Relaxed structures: Pnna BiNbO4(110) on C2/c BiVO4(110)

1 cell of BiNbO4(110) on 2 of BiVO4(110), with [001] along [001]; the film is strained by +2.6% and −2.6% in the plane and +0.0% along its normal. The learned potential PET-MAD placed the film on the substrate, for up to three pairs of terminations. DFT then relaxed up to 6 Å on each side of the interface, with the rest of the substrate held and the rest of the film rigid, and the same atoms of each slab alone.

The interface (32 Bi, 16 Nb, 128 O and 16 V atoms), relaxed in r2SCAN+rVV10:
192
Lattice="5.1104 0 0 0.0016 12.6461 0 0 0 53.76" pbc="T T F"
O 2.999 3.998 6.866
O 0.445 10.321 6.866
Bi 1.324 2.122 7.099
Bi 3.88 8.445 7.099
O 4.467 6.286 7.279
O 1.913 12.609 7.279
O 4.568 1.022 7.742
O 2.014 7.345 7.742
V 3.949 4.812 7.942
V 1.394 11.135 7.942
O 0.271 3.776 8.237
O 2.827 10.099 8.237
O 2.407 2.218 8.951
O 4.963 8.541 8.951
V 3.817 1.169 9.242
V 1.262 7.492 9.242
O 3.133 5.037 9.48
O 0.578 11.36 9.48
O 0.594 6.094 10.009
O 3.15 12.417 10.009
O 5.006 1.76 10.276
Bi 1.328 3.891 10.337
O 2.451 8.083 10.276
Bi 3.884 10.214 10.337
Bi 1.304 0.146 11.587
Bi 3.86 6.469 11.587
O 2.586 2.226 11.701
O 0.032 8.549 11.701
O 4.549 4.168 11.93
O 1.995 10.491 11.93
O 1.994 5.145 12.362
O 4.55 11.468 12.362
V 3.836 2.811 12.719
V 1.282 9.134 12.719
O 0.003 1.681 13.01
O 2.559 8.004 13.01
O 2.558 0.281 13.606
O 0.004 6.604 13.606
V 1.281 5.473 13.897
V 3.837 11.796 13.897
O 3.123 3.14 14.254
O 0.569 9.463 14.254
O 0.568 4.116 14.686
O 3.124 10.439 14.686
O 2.558 6.018 14.929
O 0.004 12.341 14.929
Bi 1.28 1.78 15.061
Bi 3.836 8.103 15.061
Bi 3.835 4.433 16.235
Bi 1.281 10.756 16.235
O 2.557 0.195 16.366
O 0.003 6.518 16.366
O 4.548 2.097 16.61
O 1.993 8.42 16.61
O 1.992 3.074 17.042
O 4.548 9.397 17.042
V 3.834 0.74 17.399
V 1.28 7.063 17.399
O 2.557 5.932 17.69
O 0.003 12.255 17.69
O 0.002 4.533 18.286
O 2.558 10.856 18.286
V 1.279 3.402 18.577
V 3.835 9.725 18.577
O 3.121 1.069 18.934
O 0.567 7.392 18.934
O 0.567 2.047 19.313
O 3.15 8.358 19.376
O 2.558 3.923 19.634
O 5.099 10.296 19.593
Bi 3.83 6.024 19.732
Bi 1.24 12.35 19.694
Bi 3.778 2.309 20.938
Bi 1.268 8.675 20.943
O 2.464 10.73 21.005
O 4.51 0.047 21.076
O 0.083 4.416 21.106
O 1.997 6.322 21.305
O 1.948 1.272 21.832
O 4.589 7.23 21.802
V 3.82 11.329 21.919
V 1.268 5.016 22.153
O 5.044 10.135 22.305
O 2.571 3.873 22.511
O 2.542 8.661 22.948
O 4.926 2.484 23.186
V 3.765 7.519 23.287
O 3.157 11.881 23.304
V 1.199 1.451 23.392
O 0.455 5.235 23.675
O 0.537 0.009 23.841
O 2.969 6.159 23.966
Bi 1.288 10.549 24.145
Bi 3.802 4.173 24.348
O 4.917 7.999 24.492
O 2.152 1.956 24.8
O 4.515 10.492 25.205
O 2.104 8.974 25.884
O 2.265 11.706 25.983
Bi 0.707 7.348 26.34
Bi 3.129 0.84 26.479
Nb 3.451 10.122 26.604
O 4.239 5.413 26.677
O 4.497 8.678 27.41
O 4.666 11.53 27.656
O 2.696 3.373 28.038
O 1.8 0.64 28.157
Nb 3.587 5.035 28.342
O 2.307 10.353 28.291
O 2.175 6.252 28.642
Nb 0.947 11.523 28.879
O 4.795 6.833 29.261
Bi 1.331 2.45 29.476
O 4.99 4.358 29.457
Bi 3.673 8.606 29.686
O 0.231 10.059 29.989
O 4.992 0.163 30.099
Nb 1.006 5.981 30.432
O 2.33 11.72 30.571
O 2.162 4.385 30.657
O 2.845 1.846 30.932
O 2.192 7.21 31.236
Nb 3.631 0.089 31.387
O 4.854 5.867 31.797
O 4.44 8.553 31.862
Bi 3.469 3.62 32.201
Bi 0.926 9.944 32.199
O 4.446 11.345 32.547
O 4.85 1.382 32.607
Nb 3.618 7.19 33.029
O 2.313 0.154 33.155
O 2.766 5.451 33.413
O 1.898 3 33.544
O 2.345 8.298 33.804
Nb 1.044 1.262 33.93
O 4.919 7.074 34.353
O 0.226 9.762 34.415
Bi 1.193 4.83 34.756
Bi 3.738 11.152 34.755
O 0.212 12.56 35.102
O 4.918 2.598 35.158
Nb 1.048 8.402 35.582
O 2.341 1.37 35.707
O 1.898 6.662 35.966
O 2.76 4.211 36.103
O 2.322 9.508 36.359
Nb 3.616 2.473 36.485
O 4.855 8.289 36.905
O 4.44 10.974 36.97
Bi 3.469 6.042 37.309
Bi 0.926 12.366 37.307
O 4.444 1.12 37.654
O 4.85 3.803 37.714
Nb 3.618 9.612 38.136
O 2.313 2.575 38.262
O 2.766 7.872 38.521
O 1.899 5.422 38.651
O 2.346 10.719 38.912
Nb 1.045 3.684 39.038
O 4.92 9.495 39.461
O 0.227 12.184 39.523
Bi 3.737 0.927 39.863
Bi 1.193 7.252 39.864
O 0.21 2.336 40.209
O 4.918 5.02 40.266
Nb 1.048 10.823 40.69
O 2.458 3.704 40.818
O 1.833 9.063 41.111
O 2.56 6.525 41.374
O 2.349 11.901 41.518
Nb 3.678 4.876 41.648
O 4.863 10.776 42.01
O 4.358 0.858 42.064
Bi 1.037 2.206 42.368
O 4.764 6.485 42.634
Bi 3.328 8.33 42.589
O 5.082 4.019 42.754
Nb 3.604 12.1 43.179
O 2.577 4.592 43.423
Nb 1.11 5.766 43.724
O 2.696 10.405 43.881
O 2.38 0.506 44.03
O 1.973 7.461 43.98
O 0.167 1.969 44.397
O 5.028 11.96 44.515
Bi 1.049 10.272 45.16
O 0.504 5.319 45.337
Bi 4.189 3.27 45.648
Nb 1.179 0.879 45.791
O 2.49 2.081 46.151
O 1.692 11.783 46.438
O 5.051 1.711 46.885

The strained slab of Pnna BiNbO4(110) alone (16 Bi, 16 Nb and 64 O atoms), relaxed in r2SCAN+rVV10:
96
Lattice="5.1104 0 0 0.0016 12.6461 0 0 0 35.84" pbc="T T F"
O 4.557 9.315 6.973
O 2.995 11.897 7.657
O 2.018 9.039 7.85
Bi 0.385 7.717 8.086
Nb 3.434 10.114 8.228
O 4.172 5.636 8.659
Bi 3.702 0.672 8.993
O 4.45 8.872 9.503
O 4.821 11.581 9.53
O 2.757 3.448 10.047
O 2.361 10.443 10.04
O 2.005 0.547 10.202
Nb 3.603 5.182 10.275
O 2.143 6.328 10.636
Nb 1.11 11.46 10.896
O 5.063 4.433 11.348
O 4.736 6.894 11.265
Bi 1.375 2.603 11.412
Bi 3.652 8.669 11.617
O 0.322 10.016 11.926
O 4.912 0.146 11.983
Nb 0.996 6.024 12.388
O 2.321 11.69 12.542
O 2.117 4.377 12.669
O 2.837 1.848 12.909
O 2.195 7.209 13.221
Nb 3.661 0.122 13.347
O 4.854 5.874 13.763
O 4.44 8.56 13.828
Bi 3.469 3.628 14.167
Bi 0.926 9.952 14.165
O 4.446 11.352 14.513
O 4.85 1.389 14.572
Nb 3.618 7.198 14.995
O 2.313 0.161 15.121
O 2.766 5.458 15.379
O 1.898 3.007 15.509
O 2.346 8.305 15.77
Nb 1.044 1.27 15.896
O 4.919 7.081 16.319
O 0.226 9.769 16.381
Bi 1.193 4.838 16.722
Bi 3.738 11.159 16.721
O 4.918 2.606 17.124
O 0.212 12.568 17.068
Nb 1.048 8.409 17.548
O 2.341 1.377 17.673
O 1.898 6.669 17.932
O 2.76 4.218 18.069
O 2.322 9.516 18.325
Nb 3.616 2.48 18.451
O 4.855 8.296 18.871
O 4.44 10.982 18.936
Bi 3.469 6.049 19.274
Bi 0.926 12.373 19.273
O 4.445 1.128 19.62
O 4.85 3.811 19.68
Nb 3.618 9.619 20.102
O 2.313 2.582 20.228
O 2.766 7.88 20.487
O 1.899 5.429 20.617
O 2.346 10.727 20.878
Nb 1.045 3.691 21.004
O 4.92 9.503 21.427
O 0.227 12.191 21.488
Bi 3.737 0.934 21.829
Bi 1.193 7.259 21.83
O 0.211 2.343 22.175
O 4.918 5.027 22.232
Nb 1.048 10.831 22.656
O 2.458 3.712 22.784
O 1.833 9.071 23.077
O 2.56 6.532 23.34
O 2.349 11.909 23.484
Nb 3.678 4.884 23.614
O 4.358 0.865 24.03
O 4.863 10.783 23.976
Bi 1.037 2.214 24.334
O 4.765 6.492 24.6
Bi 3.328 8.337 24.555
O 5.082 4.026 24.72
Nb 3.604 12.107 25.145
O 2.577 4.6 25.389
Nb 1.11 5.773 25.69
O 2.696 10.412 25.847
O 1.973 7.469 25.946
O 2.381 0.514 25.996
O 0.167 1.976 26.363
O 5.029 11.968 26.481
Bi 1.049 10.279 27.126
O 0.504 5.327 27.303
Bi 4.189 3.277 27.614
Nb 1.179 0.887 27.757
O 2.49 2.089 28.117
O 1.693 11.79 28.404
O 5.051 1.718 28.851

The interface (32 Bi, 16 Nb, 128 O and 16 V atoms), relaxed in r2SCAN+rVV10:
192
Lattice="5.1104 0 0 0.0016 12.6461 0 0 0 53.76" pbc="T T F"
O 2.999 3.998 7.186
O 0.445 10.321 7.186
Bi 1.324 2.122 7.419
Bi 3.88 8.445 7.419
O 4.467 6.286 7.599
O 1.913 12.609 7.599
O 4.568 1.022 8.062
O 2.014 7.345 8.062
V 3.949 4.812 8.262
V 1.394 11.135 8.262
O 0.271 3.776 8.557
O 2.827 10.099 8.557
O 2.407 2.218 9.271
O 4.963 8.541 9.271
V 3.817 1.169 9.562
V 1.262 7.492 9.562
O 3.133 5.037 9.8
O 0.578 11.36 9.8
O 0.594 6.094 10.329
O 3.15 12.417 10.329
O 5.006 1.76 10.596
O 2.451 8.083 10.596
Bi 1.328 3.891 10.657
Bi 3.884 10.214 10.657
Bi 1.304 0.146 11.907
Bi 3.86 6.469 11.907
O 2.586 2.226 12.021
O 0.032 8.549 12.021
O 4.549 4.168 12.25
O 1.995 10.491 12.25
O 1.994 5.145 12.682
O 4.55 11.468 12.682
V 3.836 2.811 13.039
V 1.282 9.134 13.039
O 0.003 1.681 13.33
O 2.559 8.004 13.33
O 2.558 0.281 13.926
O 0.004 6.604 13.926
V 1.281 5.473 14.217
V 3.837 11.796 14.217
O 3.123 3.14 14.574
O 0.569 9.463 14.574
O 0.568 4.116 15.006
O 3.124 10.439 15.006
O 2.558 6.018 15.249
O 0.004 12.341 15.249
Bi 1.28 1.78 15.381
Bi 3.836 8.103 15.381
Bi 3.835 4.433 16.555
Bi 1.281 10.756 16.555
O 2.557 0.195 16.686
O 0.003 6.518 16.686
O 4.548 2.097 16.93
O 1.993 8.42 16.93
O 1.992 3.074 17.362
O 4.548 9.397 17.362
V 3.834 0.74 17.719
V 1.28 7.063 17.719
O 2.557 5.932 18.01
O 0.003 12.255 18.01
O 0.002 4.533 18.606
O 2.558 10.856 18.606
V 1.279 3.402 18.897
V 3.835 9.725 18.897
O 3.121 1.069 19.254
O 0.567 7.392 19.254
O 0.575 2.053 19.671
O 3.159 8.351 19.669
O 2.569 3.942 19.919
O 0.004 10.293 19.913
Bi 1.262 12.343 20.038
Bi 3.825 6.026 20.052
Bi 3.786 2.333 21.247
Bi 1.245 8.71 21.249
O 2.597 10.701 21.232
O 0.042 4.444 21.438
O 4.516 0.052 21.528
O 2.018 6.351 21.621
O 1.932 1.07 22.127
O 4.587 7.419 22.193
V 3.821 11.312 22.285
V 1.34 4.982 22.423
O 2.601 3.833 22.655
O 0.031 10.24 22.683
O 2.39 8.786 23.286
O 5.057 2.423 23.416
V 1.222 1.277 23.691
V 3.741 7.693 23.651
O 2.951 11.721 23.654
O 0.692 5.196 24.015
O 3.225 6.241 24.274
O 0.478 12.622 24.481
Bi 4.046 4.063 24.633
Bi 1.384 10.306 24.657
O 2.401 1.842 24.856
O 4.747 8.473 24.852
O 3.321 10.76 25.933
O 2.232 8.28 26.001
Bi 3.539 0.659 26.295
O 4.716 2.46 26.411
Nb 3.761 9.09 26.598
O 4.742 4.926 26.748
Bi 1.27 6.284 27.1
O 0.471 10.186 27.318
O 4.779 7.601 27.486
Nb 4.132 3.566 28.017
O 2.924 1.999 28.081
O 2.265 12.14 28.343
O 3.02 9.328 28.393
O 2.75 4.711 28.611
Nb 1.484 10.452 28.814
O 0.261 3.354 29.335
O 0.733 6.11 29.27
Bi 1.703 1.154 29.654
Bi 4.264 7.588 29.687
O 0.756 8.958 29.979
O 0.279 11.58 30.02
Nb 1.613 4.807 30.488
O 2.786 10.534 30.684
O 2.503 3.111 30.818
O 3.366 0.668 30.939
O 2.825 5.941 31.277
Nb 4.118 11.543 31.409
O 0.289 4.712 31.804
O 4.985 7.397 31.868
Bi 4.014 2.465 32.207
Bi 1.471 8.789 32.206
O 0.284 0.227 32.613
O 4.991 10.19 32.553
Nb 4.163 6.035 33.035
O 2.859 11.644 33.161
O 3.31 4.295 33.419
O 2.443 1.845 33.55
O 2.89 7.142 33.811
Nb 1.589 0.107 33.936
O 0.354 5.918 34.36
O 0.771 8.607 34.421
Bi 1.738 3.675 34.762
Bi 4.283 9.996 34.762
O 0.757 11.405 35.108
O 0.352 1.443 35.165
Nb 1.593 7.246 35.588
O 2.886 0.214 35.713
O 2.443 5.507 35.972
O 3.305 3.055 36.109
O 2.867 8.353 36.365
Nb 4.161 1.318 36.491
O 0.289 7.133 36.911
O 4.985 9.819 36.976
Bi 4.014 4.887 37.315
Bi 1.471 11.211 37.313
O 0.285 2.648 37.721
O 4.991 12.611 37.661
Nb 4.163 8.457 38.143
O 2.858 1.42 38.269
O 3.311 6.717 38.527
O 2.444 4.266 38.658
O 2.891 9.564 38.919
Nb 1.59 2.529 39.044
O 0.354 8.34 39.467
O 0.772 11.028 39.529
Bi 1.738 6.097 39.87
Bi 4.284 12.418 39.869
O 0.755 1.181 40.216
O 0.353 3.865 40.273
Nb 1.593 9.668 40.696
O 2.904 2.555 40.845
O 3.288 5.51 41.23
O 2.314 7.966 41.201
Nb 4.091 3.793 41.6
O 2.774 10.824 41.577
O 0.121 9.622 41.898
O 4.971 12.31 42.077
Bi 1.516 1.065 42.352
O 0.546 5.359 42.411
Bi 4.148 7.342 42.572
O 0.107 2.547 42.793
Nb 4.288 10.829 43.142
O 3.162 3.808 43.375
O 3.205 9.299 43.776
Nb 1.469 5.509 44.018
O 3.078 6.436 44.147
O 3.23 12.16 44.095
O 0.548 10.502 44.377
O 0.519 7.119 44.462
O 0.887 0.919 44.768
Bi 4.519 2.71 44.882
O 0.889 4.218 45.225
Bi 1.752 9.037 45.306
Nb 2.198 12.498 45.633
O 2.206 10.823 46.472
O 3.161 0.961 46.56

The strained slab of Pnna BiNbO4(110) alone (16 Bi, 16 Nb and 64 O atoms), relaxed in r2SCAN+rVV10:
96
Lattice="5.1104 0 0 0.0016 12.6461 0 0 0 34.56" pbc="T T F"
O 3.937 9.714 6.594
O 2.483 7.205 7.345
Nb 3.594 8.588 7.873
O 4.605 4.062 8.17
Bi 3.924 12.418 8.4
Bi 1.195 5.832 8.501
O 5.022 7.629 8.757
O 0.018 10.761 9.096
O 2.488 2.196 9.282
O 2.6 9.388 9.301
O 4.897 1.262 9.433
Nb 3.918 3.37 9.659
O 2.407 12.113 9.827
O 2.779 4.939 10.052
Nb 1.395 10.474 10.342
O 0.621 6.081 10.703
Bi 1.401 1.308 10.906
O 0.256 3.379 10.936
Bi 4.259 7.527 11.133
O 0.769 8.936 11.38
O 0.388 11.661 11.588
Nb 1.595 4.827 11.919
O 2.867 10.462 11.963
O 2.656 3.229 12.095
O 3.387 0.682 12.414
O 2.808 6.053 12.673
Nb 4.058 11.625 12.833
O 0.273 4.74 13.226
O 4.968 7.426 13.291
Bi 3.998 2.493 13.63
Bi 1.454 8.817 13.628
O 0.268 0.255 14.036
O 4.974 10.218 13.976
Nb 4.146 6.064 14.458
O 2.843 11.673 14.584
O 3.294 4.324 14.842
O 2.427 1.873 14.973
O 2.874 7.171 15.234
Nb 1.573 0.136 15.359
O 0.338 5.947 15.783
O 0.755 8.635 15.844
Bi 1.722 3.704 16.185
Bi 4.267 10.025 16.184
O 0.741 11.434 16.531
O 0.336 1.472 16.588
Nb 1.576 7.275 17.011
O 2.87 0.243 17.136
O 2.426 5.535 17.395
O 3.289 3.084 17.532
O 2.85 8.382 17.788
Nb 4.145 1.346 17.914
O 0.273 7.162 18.334
O 4.969 9.847 18.399
Bi 3.998 4.915 18.738
Bi 1.455 11.239 18.736
O 0.268 2.676 19.143
O 4.975 12.64 19.084
Nb 4.147 8.485 19.565
O 2.842 1.448 19.692
O 3.294 6.745 19.95
O 2.427 4.295 20.081
O 2.875 9.592 20.341
Nb 1.573 2.557 20.467
O 0.338 8.368 20.89
O 0.755 11.057 20.952
Bi 1.722 6.125 21.293
Bi 4.267 12.446 21.292
O 0.739 1.209 21.638
O 0.336 3.893 21.695
Nb 1.577 9.696 22.119
O 2.888 2.584 22.268
O 2.298 7.994 22.624
O 3.272 5.538 22.653
Nb 4.075 3.822 23.023
O 2.758 10.852 22.999
O 0.104 9.65 23.321
O 4.955 12.338 23.5
Bi 1.499 1.093 23.775
O 0.53 5.388 23.834
Bi 4.132 7.37 23.995
O 0.09 2.576 24.216
Nb 4.272 10.857 24.565
O 3.145 3.836 24.798
O 3.189 9.327 25.198
Nb 1.452 5.537 25.441
O 3.213 12.189 25.518
O 3.062 6.464 25.57
O 0.532 10.531 25.8
O 0.503 7.147 25.885
O 0.871 0.948 26.191
Bi 4.503 2.739 26.305
O 0.873 4.246 26.647
Bi 1.736 9.065 26.729
Nb 2.182 12.526 27.056
O 2.19 10.852 27.895
O 3.144 0.989 27.983
